Relaxed structures from a DFT study of a Si dangling bond (backed by three Si) near the interface of HfO2 on Si(001)

They can include metastable forms and reference structures, such as a clean host or a free molecule. Learned potentials proposed many of the starting structures, and made any amorphous part.

A reaction's end (H5Hf39O91Si104, net moment 1 μB), relaxed in r2SCAN:
239
Lattice="10.8885 0 0 0 10.8885 0 -0.3885 -0.5417 31.6355" pbc="T T T"
O 1.281 9.318 0.189
O 1.168 4.121 0.255
Si 7.609 8.369 0.366
Si 0.135 10.476 0.415
Si 5.319 10.668 0.404
Si 2.399 3.067 0.528
H 7.862 0.896 0.676
Si 7.307 3.274 0.663
Si 10.853 5.166 0.656
Si 2.363 8.202 0.703
Si 5.738 5.062 0.759
Si 6.699 1.236 1.689
Si 1.223 1.309 1.675
Si 9.288 9.473 1.697
Si 9.239 3.994 1.862
Si 3.941 4.101 1.943
Si 6.671 6.826 1.92
Si 3.893 9.496 1.887
Si 1.122 6.718 1.979
Si 10.683 2.595 3.115
Si 2.529 0.013 3.181
Si 5.256 8.139 3.248
Si 10.603 8.132 3.19
Si 7.991 10.807 3.18
Si 5.233 2.653 3.254
Si 2.55 5.417 3.298
Si 8.036 5.455 3.269
Si 9.346 1.287 4.545
Si 1.153 3.985 4.534
Si 1.138 9.505 4.515
Si 3.887 1.305 4.609
Si 6.625 4.048 4.561
Si 3.896 6.787 4.625
Si 9.366 6.779 4.646
Si 6.636 9.488 4.585
Si 10.692 -0.053 5.928
Si 5.271 -0.048 5.943
Si 2.518 2.675 5.941
Si 7.994 2.673 5.906
Si 5.261 5.396 5.947
Si 10.738 5.38 5.933
Si 2.503 8.154 5.921
Si 7.978 8.132 5.962
Si 1.163 1.31 7.29
Si 6.633 1.32 7.297
Si 3.891 4.036 7.308
Si 9.354 4.032 7.275
Si 1.19 6.756 7.307
Si 6.623 6.765 7.302
Si 3.892 9.485 7.283
Si 9.343 9.485 7.318
Si 2.541 -0.04 8.633
Si 10.708 2.683 8.647
Si 8.004 5.405 8.627
Si 5.246 8.118 8.646
Si 7.984 -0.042 8.679
Si 5.267 2.675 8.664
Si 2.55 5.404 8.685
Si 10.704 8.113 8.668
Si 3.882 1.306 10.015
Si 9.36 1.333 10.019
Si 1.175 4.027 10.037
Si 6.651 4.064 9.989
Si 9.348 6.738 10.029
Si 3.929 6.759 10.043
Si 1.206 9.483 9.999
Si 6.595 9.474 10.024
Si -0.134 -0.023 11.348
Si 5.225 -0.051 11.386
Si 2.54 2.663 11.401
Si 8.016 2.732 11.353
Si 5.301 5.383 11.388
Si 10.72 5.394 11.41
Si 2.561 8.135 11.374
Si 7.941 8.074 11.367
Si 6.582 1.41 12.635
Si 9.352 9.478 12.595
Si 3.935 4.017 12.735
Si 1.242 6.753 12.733
Si 1.194 1.309 12.802
Si 9.365 4.043 12.801
Si 6.623 6.714 12.816
Si 3.884 9.47 12.796
Si 7.99 0.031 13.82
Si 10.691 8.132 13.966
Si 5.274 2.68 14.142
Si 2.648 5.4 14.108
Si 2.547 -0.044 14.2
Si -0.123 2.713 14.179
Si 8 5.356 14.215
Si 5.222 8.071 14.152
Si 6.69 9.578 15.163
Si 9.245 1.306 15.313
Si 9.477 6.749 15.423
Si 1.126 9.403 15.436
Si 1.317 4.076 15.53
Si 3.969 1.287 15.575
Si 6.601 4.007 15.616
Si 3.928 6.71 15.652
Si 8.125 8.329 16.443
Si 10.339 10.59 16.565
Si 0.347 5.852 16.733
Si 1.99 7.607 16.673
Si 5.562 -0.031 16.76
Si 7.688 2.278 16.8
Si 2.924 2.948 16.902
Si 5.153 5.19 17.117
O 9.192 9.473 17.209
O 6.643 1.092 17.344
O 6.993 7.633 17.339
O 4.041 4.005 17.58
O 10.608 0.413 18.029
H 8.388 2.826 17.989
O 5.016 9.872 17.974
H 2.172 8.043 18.076
O -0.001 5.405 18.247
O 2.366 2.307 18.298
O 5.744 5.741 18.546
Hf 5.988 7.985 19.041
Hf 9.248 10.216 19.314
O 7.733 8.969 19.413
Hf 1.014 1.388 19.472
O 3.923 7.873 19.591
O 1.691 10.284 19.552
Hf 3.694 9.986 19.714
O 10.595 2.831 19.797
O 8.105 0.886 19.885
O 4.351 1.048 19.936
O 8.594 6.137 19.857
O 5.994 3.002 20.032
Hf 10.134 4.85 19.991
Hf 3.965 3.153 20.228
O 10.13 8.732 20.32
O 2.509 4.548 20.502
Hf 6.847 4.94 20.452
O 5.507 9.71 20.63
O 8.523 3.765 20.669
O 10.506 0.367 20.785
Hf 6.267 0.871 20.771
O 6.532 7.111 20.752
O 2.111 1.965 21.084
O 4.841 5.045 21.079
Hf 3.365 6.608 21.154
Hf 8.394 7.837 21.172
Hf 9.23 1.995 21.389
Hf 0.882 9.577 21.486
O 0.377 5.278 21.561
O 1.55 7.642 21.588
O 2.974 10.062 21.645
O 7.642 9.896 21.889
O 7.318 1.931 22.182
O 4.089 2.86 22.266
Hf 1.685 3.808 22.297
O 4.444 7.662 22.348
O 9.173 6.355 22.423
O 6.932 4.929 22.508
O -0.204 2.832 22.562
O 5.26 0.449 22.653
Hf 3.208 0.857 22.767
Hf 5.718 9.111 22.775
O 10.232 8.743 22.877
O 3.066 5.423 22.955
Hf 0.198 6.772 23.012
Hf 5.049 4.522 23.247
O 7.446 7.962 23.246
O 1.109 -0.22 23.255
O 9.271 0.757 23.357
O 2.058 2.27 23.703
Hf 8.65 9.762 23.712
Hf 7.871 6.014 24.015
Hf 0.224 1.491 24.092
Hf 6.768 1.474 24.074
O 0.898 5.044 24.086
O 1.679 7.73 24.352
O 6.723 10.352 24.444
O 3.32 -0.259 24.509
O 6.042 3.261 24.46
O 5.768 6.002 24.514
O 5.003 8.602 24.773
O 9.976 6.665 24.853
Hf 2.649 5.993 24.973
O 3.721 4.256 25.125
O 8.601 4.428 25.205
Hf 1.673 9.578 25.274
O 5.135 1.322 25.561
O 0.231 2.872 25.558
O 8.064 1.535 25.685
O 8.898 9.615 25.707
O 0.741 0.412 25.796
Hf 10.558 4.831 25.791
O 7.696 7.042 25.847
Hf 4.776 10.277 25.947
Hf 5.724 7.263 26.098
Hf 4.449 2.982 26.421
O 3.711 6.853 26.489
O 1.445 5.713 26.586
Hf 9.449 7.783 26.582
O 0.381 8.714 26.736
Hf 7.852 3.236 26.757
O 3.042 9.48 26.794
O 6.035 4.176 26.936
O 6.256 9.171 27.064
Hf 8.036 -0.179 27.312
O 2.536 2.696 27.304
Hf 0.5 1.828 27.356
O 9.775 3.433 27.418
O 9.907 6.007 27.547
O 4.523 0.306 27.94
O 9.831 0.52 27.861
O 7.096 1.654 27.911
O 6.169 6.697 28.126
Hf 2.438 6.785 28.134
O 8.944 8.917 28.216
O 1.457 0.252 28.545
O 3.728 5.3 28.626
O 4.717 2.951 28.713
Hf -0.042 9.741 28.71
Hf 3.16 10.007 28.837
O 7.816 4.191 28.933
Hf 5.744 4.899 28.909
Hf 10.309 4.691 29.049
O 1.635 8.508 29.032
O 0.618 3.002 29.076
Hf 2.592 3.604 29.125
O 4.291 8.337 29.119
O 6.957 -0.482 29.192
O 1.323 5.42 29.215
Hf 6.302 8.464 29.192
Hf 5.783 1.203 29.352
H 7.753 3.473 29.601
O 7.483 7.354 30.474
O 10.227 10.262 30.525
O 4.397 -0.11 30.596
O 6.842 2.322 30.702
O 2.799 2.437 30.739
O 5.259 4.939 30.822
O 9.802 5.128 30.9
H 2.634 6.999 31.177
O 5.985 8.924 31.524

A reaction's end (H5Hf39O91Si104, net moment 1 μB), relaxed in r2SCAN:
239
Lattice="10.8885 0 0 0 10.8885 0 -0.3885 -0.5417 31.6355" pbc="T T T"
O 1.309 9.373 0.125
O 1.153 4.154 0.25
Si 7.641 8.394 0.391
Si 0.164 10.526 0.391
Si 5.357 10.712 0.431
Si 2.393 3.11 0.54
Si 10.866 5.242 0.646
Si 7.419 3.215 0.738
Si 5.811 5.016 0.699
Si 2.372 8.245 0.671
Si 1.236 1.347 1.684
Si 9.332 9.505 1.68
Si 6.544 1.348 1.822
Si 3.965 4.149 1.915
Si 9.28 4.059 1.902
Si 6.689 6.817 1.897
Si 3.911 9.518 1.871
Si 1.145 6.774 1.978
Si 8.02 0.005 3.102
Si 10.715 2.644 3.13
Si 2.55 0.042 3.174
Si 5.274 8.149 3.222
Si 10.63 8.184 3.197
Si 5.227 2.699 3.253
Si 2.591 5.475 3.279
Si 8.047 5.499 3.292
Si 9.355 1.335 4.532
Si 1.187 4.044 4.523
Si 6.663 9.542 4.517
Si 1.157 9.55 4.519
Si 3.884 1.346 4.611
Si 6.629 4.09 4.567
Si 3.916 6.833 4.63
Si 9.381 6.836 4.648
Si 5.293 -0.013 5.91
Si 10.698 -0.008 5.918
Si 2.528 2.722 5.941
Si 8.002 2.713 5.901
Si 10.756 5.428 5.922
Si 2.518 8.196 5.921
Si 7.985 8.196 5.94
Si 5.272 5.438 5.952
Si 1.167 1.356 7.282
Si 6.641 1.354 7.285
Si 3.9 4.077 7.309
Si 9.368 4.076 7.261
Si 1.202 6.798 7.304
Si 6.636 6.819 7.287
Si 3.912 9.529 7.269
Si 9.35 9.531 7.311
Si 2.551 0.001 8.616
Si 10.713 2.725 8.641
Si 8.014 5.45 8.611
Si 5.255 8.159 8.639
Si 7.988 -0.003 8.674
Si 5.274 2.708 8.655
Si 2.555 5.442 8.684
Si 10.709 8.153 8.658
Si 3.886 1.344 10.007
Si 9.364 1.374 10.01
Si 1.179 4.066 10.033
Si 6.659 4.104 9.972
Si 3.935 6.799 10.035
Si 9.354 6.777 10.021
Si 1.213 9.523 9.984
Si 6.6 9.512 10.019
Si -0.131 0.013 11.335
Si 8.017 2.77 11.343
Si 5.224 -0.017 11.379
Si 2.541 2.697 11.394
Si 5.305 5.417 11.376
Si 10.72 5.429 11.404
Si 7.943 8.108 11.36
Si 2.561 8.171 11.364
Si 6.581 1.445 12.626
Si 9.354 9.513 12.584
Si 3.937 4.051 12.725
Si 1.242 6.788 12.725
Si 1.193 1.342 12.794
Si 9.364 4.077 12.794
Si 6.623 6.746 12.807
Si 3.881 9.503 12.79
Si 7.987 0.062 13.809
Si 10.687 8.164 13.957
Si 5.27 2.711 14.134
Si 2.647 5.431 14.098
Si 5.217 8.099 14.143
Si 2.54 -0.014 14.194
Si -0.128 2.742 14.171
Si 7.995 5.385 14.207
Si 6.683 9.607 15.151
Si 9.24 1.333 15.306
Si 9.469 6.779 15.412
Si 1.119 9.432 15.431
Si 1.314 4.105 15.518
Si 3.963 1.316 15.568
Si 6.595 4.035 15.61
Si 3.924 6.738 15.646
Si 8.11 8.351 16.433
Si 10.323 -0.279 16.559
Si 0.339 5.878 16.72
Si 1.983 7.633 16.663
Si 5.554 -0.006 16.751
Si 7.681 2.303 16.792
Si 2.912 2.973 16.896
Si 5.146 5.213 17.111
O 9.175 9.494 17.2
O 6.635 1.118 17.332
O 6.973 7.658 17.325
O 4.032 4.028 17.579
O 10.585 0.429 18.024
H 8.379 2.848 17.983
O 5.006 9.896 17.961
H 2.161 8.066 18.067
O -0.013 5.423 18.229
O 2.351 2.331 18.293
O 5.741 5.762 18.538
Hf 5.982 8 19.041
Hf 9.227 10.226 19.311
O 7.726 8.971 19.408
Hf 0.994 1.393 19.462
O 1.671 10.291 19.537
O 3.913 7.889 19.574
Hf 3.677 9.995 19.699
O 10.569 2.834 19.779
O 8.576 6.145 19.85
O 8.076 0.89 19.882
O 4.319 1.061 19.927
O 5.969 3.01 20.028
Hf 10.113 4.855 19.966
Hf 3.931 3.169 20.191
O 10.12 8.737 20.302
Hf 6.83 4.958 20.445
O 2.474 4.556 20.48
O 8.5 3.769 20.648
O 5.498 9.732 20.615
O 10.481 0.374 20.787
Hf 6.236 0.912 20.765
O 6.522 7.133 20.761
O 4.813 5.059 21.044
O 2.081 1.965 21.067
Hf 3.333 6.614 21.131
Hf 8.394 7.85 21.186
Hf 9.204 2.008 21.373
O 0.341 5.266 21.545
Hf 0.859 9.567 21.472
O 1.518 7.634 21.576
O 2.954 10.06 21.628
O 7.651 9.864 21.892
O 7.312 1.937 22.182
O 4.043 2.878 22.226
Hf 1.664 3.804 22.285
O 4.419 7.665 22.325
O 9.139 6.338 22.425
O 6.903 4.93 22.494
O 5.252 0.468 22.642
O -0.227 2.809 22.555
Hf 3.204 0.857 22.739
Hf 5.715 9.098 22.741
O 3.032 5.437 22.92
O 10.186 8.723 22.854
Hf 0.16 6.75 23.007
O 1.075 -0.256 23.25
Hf 5.014 4.524 23.208
O 7.423 7.947 23.268
O 9.194 0.769 23.451
O 2.047 2.247 23.676
Hf 8.628 9.732 23.748
Hf 7.844 5.991 24.028
Hf 0.213 1.463 24.075
Hf 6.799 1.468 24.094
O 0.867 5.029 24.061
O 1.638 7.723 24.338
O 5.96 3.219 24.392
O 6.68 10.338 24.419
O 3.31 -0.267 24.487
O 5.739 5.974 24.515
O 4.98 8.574 24.746
Hf 2.621 5.992 24.942
O 9.942 6.635 24.859
O 3.667 4.241 25.05
O 8.555 4.385 25.212
Hf 1.674 9.558 25.268
O 0.273 2.842 25.528
O 5.145 1.308 25.59
O 8.861 9.578 25.737
O 0.726 0.37 25.776
O 7.934 1.477 25.835
Hf 10.525 4.778 25.792
O 7.663 7.008 25.864
Hf 4.805 10.253 25.889
Hf 5.681 7.241 26.095
Hf 4.403 2.99 26.345
O 1.42 5.641 26.538
O 3.662 6.828 26.481
Hf 9.423 7.715 26.615
O 0.361 8.681 26.744
O 3.076 9.476 26.782
Hf 7.816 3.285 26.861
O 5.947 4.158 26.89
O 6.246 9.18 27.049
Hf 8.038 -0.159 27.345
Hf 0.529 1.8 27.329
O 2.569 2.652 27.296
O 9.796 3.332 27.355
O 9.906 5.926 27.542
O 4.543 0.298 27.945
O 9.86 0.471 27.871
Hf 2.322 6.625 28.119
O 6.117 6.723 28.108
O 7.234 1.73 28.187
O 8.934 8.877 28.249
O 1.47 0.189 28.535
O 3.703 5.263 28.624
O 7.821 4.365 28.714
Hf -0.034 9.694 28.7
O 4.764 2.926 28.788
Hf 3.154 9.907 28.8
Hf 5.856 4.884 28.877
O 0.64 2.914 29.044
O 1.665 8.437 29.003
Hf 2.574 3.581 29.128
Hf 10.091 4.507 29.097
O 6.951 -0.47 29.196
O 1.237 5.299 29.18
Hf 6.372 8.455 29.183
Hf 5.646 1.148 29.308
O 4.398 8.427 29.271
H 8.461 2.256 29.55
O 9.202 2.564 30.108
H 9.821 1.819 30.151
O 7.491 7.357 30.505
O 10.239 10.359 30.512
O 4.428 -0.036 30.648
O 2.795 2.443 30.762
O 5.326 4.934 30.788
O 9.839 5.273 30.92
H 2.639 7.017 31.16
O 6.09 9.026 31.592

A reaction's end (H5Hf39O91Si104, net moment 1 μB), relaxed in r2SCAN:
239
Lattice="10.8885 0 0 0 10.8885 0 -0.3885 -0.5417 31.6355" pbc="T T T"
H 9.124 1.503 0.159
O 1.161 4.133 0.226
O 1.307 9.33 0.194
Si 7.624 8.403 0.365
Si 0.152 10.48 0.405
Si 5.334 10.702 0.417
Si 8.025 2.456 0.513
Si 2.383 3.072 0.508
Si 10.845 5.17 0.647
Si 2.378 8.202 0.703
Si 5.657 5.153 0.792
Si 1.214 1.325 1.67
Si 9.305 9.486 1.688
Si 9.228 4.004 1.849
Si 6.535 1.29 1.853
Si 3.909 4.11 1.928
Si 6.663 6.878 1.909
Si 3.903 9.507 1.878
Si 1.116 6.726 1.966
Si 10.691 2.632 3.119
Si 7.977 10.827 3.146
Si 2.532 0.027 3.166
Si 5.225 2.679 3.227
Si 8 5.457 3.227
Si 10.605 8.142 3.185
Si 2.54 5.432 3.295
Si 5.258 8.169 3.258
Si 9.34 1.304 4.522
Si 1.157 4.002 4.545
Si 6.609 4.068 4.549
Si 1.138 9.52 4.504
Si 3.885 1.327 4.594
Si 3.893 6.803 4.617
Si 9.351 6.773 4.616
Si 6.651 9.505 4.581
Si 5.275 -0.027 5.928
Si 10.685 -0.037 5.91
Si 2.522 2.684 5.939
Si 7.988 2.69 5.887
Si 5.255 5.412 5.942
Si 10.729 5.395 5.924
Si 7.981 8.134 5.949
Si 2.5 8.17 5.913
Si 1.158 1.322 7.278
Si 6.63 1.34 7.288
Si 9.347 4.045 7.264
Si 3.889 4.051 7.304
Si 1.184 6.772 7.297
Si 6.62 6.778 7.294
Si 3.894 9.502 7.269
Si 9.342 9.495 7.303
Si 2.538 -0.027 8.621
Si 10.704 2.696 8.636
Si 7.999 5.417 8.62
Si 5.244 8.133 8.636
Si 7.981 -0.03 8.664
Si 5.266 2.691 8.659
Si 2.544 5.418 8.676
Si 10.702 8.129 8.66
Si 3.879 1.32 10.006
Si 9.358 1.345 10.007
Si 1.17 4.041 10.027
Si 6.649 4.077 9.985
Si 3.926 6.773 10.033
Si 9.345 6.752 10.02
Si 1.205 9.496 9.99
Si 6.593 9.488 10.013
Si -0.136 -0.01 11.338
Si 8.015 2.743 11.345
Si 5.222 -0.038 11.376
Si 2.536 2.676 11.392
Si 5.297 5.397 11.38
Si 10.716 5.407 11.401
Si 2.558 8.147 11.366
Si 7.938 8.087 11.357
Si 6.58 1.421 12.627
Si 9.35 9.49 12.586
Si 3.931 4.029 12.727
Si 1.239 6.764 12.726
Si 1.19 1.322 12.794
Si 9.363 4.055 12.793
Si 6.62 6.727 12.808
Si 3.881 9.482 12.788
Si 7.987 0.041 13.812
Si 10.688 8.143 13.958
Si 5.271 2.692 14.134
Si 2.645 5.411 14.101
Si 5.219 8.082 14.145
Si 2.544 -0.033 14.192
Si -0.126 2.725 14.172
Si 7.996 5.367 14.207
Si 6.687 9.588 15.157
Si 9.242 1.317 15.306
Si 9.474 6.759 15.416
Si 1.123 9.414 15.428
Si 1.314 4.087 15.526
Si 3.966 1.297 15.568
Si 6.598 4.018 15.609
Si 3.925 6.721 15.646
Si 8.122 8.338 16.436
Si 10.337 10.6 16.558
Si 0.344 5.862 16.728
Si 1.987 7.618 16.666
Si 5.56 -0.022 16.754
Si 7.685 2.288 16.793
Si 2.921 2.958 16.896
Si 5.15 5.199 17.111
O 9.189 9.484 17.203
O 6.64 1.102 17.338
O 6.991 7.643 17.334
O 4.038 4.015 17.576
O 10.606 0.423 18.023
H 8.386 2.833 17.982
O 5.014 9.881 17.969
H 2.168 8.057 18.069
O -0.004 5.416 18.243
O 2.364 2.315 18.294
O 5.741 5.75 18.541
Hf 5.984 7.992 19.035
Hf 9.246 10.224 19.306
O 7.729 8.979 19.409
Hf 1.011 1.396 19.467
O 1.687 10.292 19.546
O 3.92 7.88 19.587
Hf 3.69 9.992 19.707
O 10.593 2.839 19.794
O 8.103 0.894 19.88
O 4.351 1.054 19.933
O 8.59 6.145 19.852
O 5.991 3.011 20.026
Hf 10.131 4.858 19.985
Hf 3.964 3.158 20.225
O 10.126 8.741 20.313
Hf 6.842 4.946 20.446
O 2.507 4.554 20.501
O 5.501 9.715 20.626
O 8.52 3.773 20.665
O 6.528 7.118 20.746
O 10.503 0.375 20.779
Hf 6.266 0.872 20.768
O 2.111 1.971 21.08
O 4.838 5.051 21.078
Hf 3.362 6.614 21.15
Hf 8.39 7.845 21.165
Hf 9.227 2.002 21.384
Hf 0.879 9.584 21.48
O 0.373 5.285 21.557
O 1.547 7.649 21.586
O 2.97 10.069 21.639
O 7.633 9.909 21.884
O 7.312 1.939 22.178
O 4.092 2.863 22.265
Hf 1.68 3.815 22.293
O 4.44 7.67 22.345
O 9.169 6.362 22.417
O 6.927 4.933 22.504
O 5.256 0.452 22.65
O -0.207 2.839 22.558
Hf 3.203 0.862 22.763
Hf 5.713 9.118 22.772
O 10.227 8.75 22.87
O 3.065 5.428 22.953
Hf 0.193 6.779 23.008
O 1.106 -0.214 23.249
Hf 5.046 4.525 23.245
O 7.441 7.971 23.239
O 9.27 0.763 23.347
O 2.055 2.275 23.698
Hf 8.646 9.771 23.706
Hf 7.865 6.022 24.007
Hf 0.22 1.496 24.087
Hf 6.758 1.482 24.068
O 0.894 5.051 24.082
O 1.678 7.733 24.351
O 6.719 10.359 24.443
O 3.314 -0.259 24.504
O 6.049 3.273 24.472
O 5.759 6.011 24.508
O 9.971 6.673 24.848
O 4.996 8.608 24.773
Hf 2.647 5.995 24.969
O 3.717 4.256 25.121
O 8.596 4.437 25.194
Hf 1.672 9.581 25.271
O 5.119 1.33 25.543
O 0.228 2.877 25.555
O 8.063 1.542 25.674
O 8.9 9.625 25.698
O 0.735 0.413 25.791
Hf 10.549 4.836 25.784
O 7.687 7.048 25.838
Hf 4.771 10.285 25.944
Hf 5.717 7.27 26.095
Hf 4.449 2.988 26.417
O 3.71 6.842 26.498
O 1.438 5.713 26.581
Hf 9.436 7.79 26.575
Hf 7.837 3.245 26.744
O 0.377 8.708 26.734
O 3.042 9.479 26.794
O 6.024 4.205 26.935
O 6.26 9.19 27.055
Hf 8.026 -0.158 27.297
O 2.536 2.712 27.301
Hf 0.494 1.834 27.35
O 9.757 3.437 27.407
O 9.893 6.011 27.539
O 4.511 0.321 27.933
O 9.823 0.53 27.856
O 7.063 1.671 27.881
O 6.173 6.719 28.124
Hf 2.416 6.783 28.129
O 8.928 8.925 28.207
O 1.455 0.258 28.533
O 4.714 2.974 28.712
O 3.721 5.333 28.688
Hf -0.04 9.744 28.684
Hf 3.165 10.015 28.84
O 7.8 4.184 28.939
Hf 5.746 4.923 28.902
Hf 10.289 4.693 29.042
O 1.646 8.512 29.024
O 0.606 3.008 29.065
Hf 2.58 3.616 29.122
O 4.328 8.384 29.146
O 6.962 -0.444 29.182
O 1.301 5.424 29.203
Hf 6.331 8.496 29.182
Hf 5.762 1.23 29.351
H 7.73 3.483 29.626
O 7.476 7.369 30.476
O 10.251 10.228 30.505
O 4.41 -0.071 30.61
O 6.855 2.259 30.735
O 2.787 2.436 30.721
O 5.342 4.869 30.837
O 9.79 5.136 30.891
H 2.645 7.001 31.172
O 6.049 9.008 31.531

A reaction's end (H5Hf39O91Si104, net moment 1 μB), relaxed in HSE06:
239
Lattice="10.8885 0 0 0 10.8885 0 -0.3885 -0.5417 31.6355" pbc="T T T"
O 6.489 9.587 -0.002
O 1.323 9.384 0.156
O 1.154 4.157 0.29
Si 7.644 8.412 0.415
Si 0.174 10.531 0.403
Si 5.372 10.731 0.458
Si 2.393 3.116 0.568
Si 5.821 5.023 0.727
Si 10.872 5.251 0.662
Si 2.381 8.26 0.707
Si 7.425 3.232 0.797
Si 1.236 1.354 1.706
Si 9.34 9.517 1.699
Si 6.549 1.358 1.86
Si 9.293 4.079 1.932
Si 3.97 4.155 1.934
Si 6.691 6.831 1.916
Si 3.919 9.537 1.896
Si 1.147 6.783 1.998
Si 8.029 0.013 3.123
Si 2.552 0.054 3.194
Si 10.72 2.652 3.151
Si 5.276 8.161 3.241
Si 10.631 8.193 3.213
Si 5.227 2.708 3.276
Si 2.595 5.483 3.294
Si 8.048 5.513 3.31
Si 9.359 1.345 4.549
Si 1.192 4.052 4.537
Si 1.159 9.558 4.532
Si 6.668 9.55 4.532
Si 3.883 1.357 4.63
Si 6.631 4.1 4.579
Si 3.917 6.842 4.643
Si 9.382 6.848 4.665
Si 5.294 -0.006 5.919
Si 10.7 -0.001 5.929
Si 8.001 2.721 5.91
Si 10.757 5.435 5.93
Si 2.517 8.202 5.93
Si 2.527 2.73 5.955
Si 5.272 5.445 5.961
Si 7.985 8.205 5.953
Si 1.166 1.362 7.29
Si 6.641 1.361 7.291
Si 3.901 4.085 7.317
Si 9.368 4.082 7.265
Si 1.201 6.804 7.31
Si 6.635 6.825 7.294
Si 3.912 9.535 7.273
Si 9.351 9.539 7.319
Si 2.55 0.005 8.617
Si 10.709 2.73 8.643
Si 8.013 5.455 8.611
Si 5.252 8.164 8.64
Si 7.986 0.004 8.676
Si 5.273 2.713 8.657
Si 2.554 5.447 8.686
Si 10.707 8.157 8.66
Si 3.884 1.347 10.004
Si 9.361 1.379 10.009
Si 1.176 4.069 10.03
Si 6.657 4.108 9.97
Si 3.932 6.804 10.034
Si 9.352 6.78 10.019
Si 1.211 9.527 9.982
Si 6.597 9.517 10.016
Si -0.135 0.015 11.329
Si 8.014 2.774 11.338
Si 5.221 -0.015 11.374
Si 2.536 2.697 11.385
Si 5.301 5.42 11.368
Si 10.716 5.431 11.398
Si 7.938 8.11 11.35
Si 2.557 8.174 11.358
Si 6.578 1.448 12.614
Si 9.348 9.514 12.572
Si 3.932 4.051 12.71
Si 1.237 6.79 12.715
Si 1.188 1.343 12.783
Si 9.36 4.078 12.785
Si 6.619 6.749 12.795
Si 3.875 9.505 12.781
Si 7.98 0.06 13.793
Si 10.68 8.164 13.941
Si 5.263 2.712 14.115
Si 2.64 5.428 14.078
Si 5.211 8.098 14.128
Si 2.533 -0.014 14.18
Si -0.133 2.741 14.156
Si 7.989 5.388 14.191
Si 6.674 9.608 15.136
Si 9.236 1.33 15.286
Si 9.462 6.783 15.395
Si 1.109 9.429 15.411
Si 3.956 1.319 15.545
Si 1.308 4.106 15.498
Si 6.586 4.038 15.585
Si 3.917 6.731 15.619
Si 8.103 8.357 16.417
Si 10.315 -0.283 16.547
Si 1.976 7.624 16.631
Si 5.542 -0.002 16.732
Si 0.329 5.875 16.697
Si 7.671 2.303 16.756
Si 2.906 2.974 16.874
Si 5.138 5.213 17.089
O 9.167 9.495 17.187
O 6.624 1.124 17.295
O 6.969 7.675 17.316
O 4.024 4.029 17.545
H 8.364 2.844 17.95
O 10.584 0.418 18.012
H 2.171 8.053 18.033
O 4.995 9.914 17.951
O -0.031 5.42 18.203
O 2.343 2.326 18.265
O 5.732 5.761 18.514
Hf 5.982 7.999 19.034
Hf 9.226 10.222 19.302
Hf 0.996 1.391 19.446
O 7.729 8.961 19.41
O 1.675 10.296 19.53
O 3.913 7.896 19.568
Hf 3.681 9.999 19.699
O 10.569 2.829 19.771
O 8.074 0.878 19.885
O 4.319 1.065 19.942
Hf 10.115 4.848 19.949
O 8.581 6.137 19.859
O 5.965 3.006 20.047
Hf 3.93 3.171 20.207
O 10.115 8.742 20.302
O 2.479 4.563 20.484
Hf 6.831 4.954 20.452
O 8.503 3.764 20.634
O 5.5 9.735 20.61
O 6.524 7.12 20.743
O 10.484 0.374 20.769
Hf 6.235 0.91 20.773
O 4.814 5.057 21.046
O 2.084 1.976 21.051
Hf 3.333 6.617 21.129
Hf 8.39 7.844 21.181
Hf 9.206 2.006 21.361
O 0.334 5.261 21.537
Hf 0.854 9.566 21.465
O 1.513 7.633 21.573
O 2.946 10.064 21.62
O 7.643 9.852 21.898
O 7.322 1.923 22.189
O 4.03 2.884 22.232
Hf 1.659 3.805 22.282
O 4.422 7.666 22.316
O 9.137 6.341 22.431
O -0.228 2.8 22.548
O 6.901 4.925 22.497
O 5.248 0.468 22.641
Hf 3.197 0.854 22.733
Hf 5.714 9.096 22.744
O 3.032 5.445 22.917
O 10.186 8.721 22.85
Hf 0.154 6.748 23.003
O 1.079 -0.257 23.245
Hf 5.009 4.53 23.209
O 7.419 7.94 23.264
O 9.205 0.753 23.453
O 2.04 2.242 23.664
Hf 8.623 9.724 23.745
Hf 7.844 5.987 24.032
Hf 0.211 1.459 24.071
Hf 6.786 1.464 24.098
O 0.867 5.031 24.057
O 1.63 7.721 24.338
O 5.933 3.208 24.394
O 6.678 10.335 24.412
O 3.313 -0.277 24.48
O 5.749 5.966 24.521
O 4.987 8.563 24.749
Hf 2.613 5.993 24.937
O 9.939 6.623 24.859
O 3.663 4.249 25.038
O 8.553 4.379 25.223
Hf 1.675 9.559 25.26
O 0.271 2.835 25.528
O 5.14 1.297 25.593
O 8.855 9.567 25.735
O 0.735 0.371 25.768
O 7.92 1.471 25.838
Hf 10.523 4.771 25.794
O 7.665 7.004 25.865
Hf 4.807 10.242 25.885
Hf 5.686 7.232 26.104
Hf 4.402 2.991 26.321
O 1.421 5.636 26.534
O 3.66 6.816 26.482
Hf 9.429 7.711 26.61
O 0.357 8.687 26.737
O 3.079 9.472 26.773
Hf 7.821 3.277 26.877
O 5.944 4.13 26.906
O 6.24 9.162 27.05
Hf 8.05 -0.167 27.347
Hf 0.539 1.794 27.327
O 2.582 2.648 27.299
O 9.805 3.331 27.357
O 9.914 5.921 27.541
O 4.552 0.281 27.949
O 9.873 0.461 27.866
Hf 2.323 6.602 28.117
O 6.111 6.71 28.119
O 7.255 1.718 28.201
O 8.946 8.874 28.244
O 1.476 0.176 28.532
O 3.706 5.246 28.635
O 7.822 4.359 28.712
Hf -0.028 9.689 28.7
O 4.771 2.91 28.824
Hf 3.157 9.893 28.782
Hf 5.851 4.864 28.893
O 0.646 2.905 29.039
O 1.673 8.421 28.986
Hf 2.58 3.565 29.139
Hf 10.098 4.501 29.1
O 6.96 -0.486 29.185
O 1.245 5.28 29.179
Hf 6.375 8.446 29.186
Hf 5.655 1.13 29.308
O 4.409 8.44 29.292
H 8.466 2.259 29.553
O 9.201 2.565 30.115
H 9.82 1.825 30.163
O 7.488 7.379 30.531
O 10.26 10.347 30.52
O 4.463 -0.015 30.674
O 2.778 2.449 30.787
O 5.352 4.916 30.809
O 9.859 5.264 30.925
H 2.649 7.033 31.197
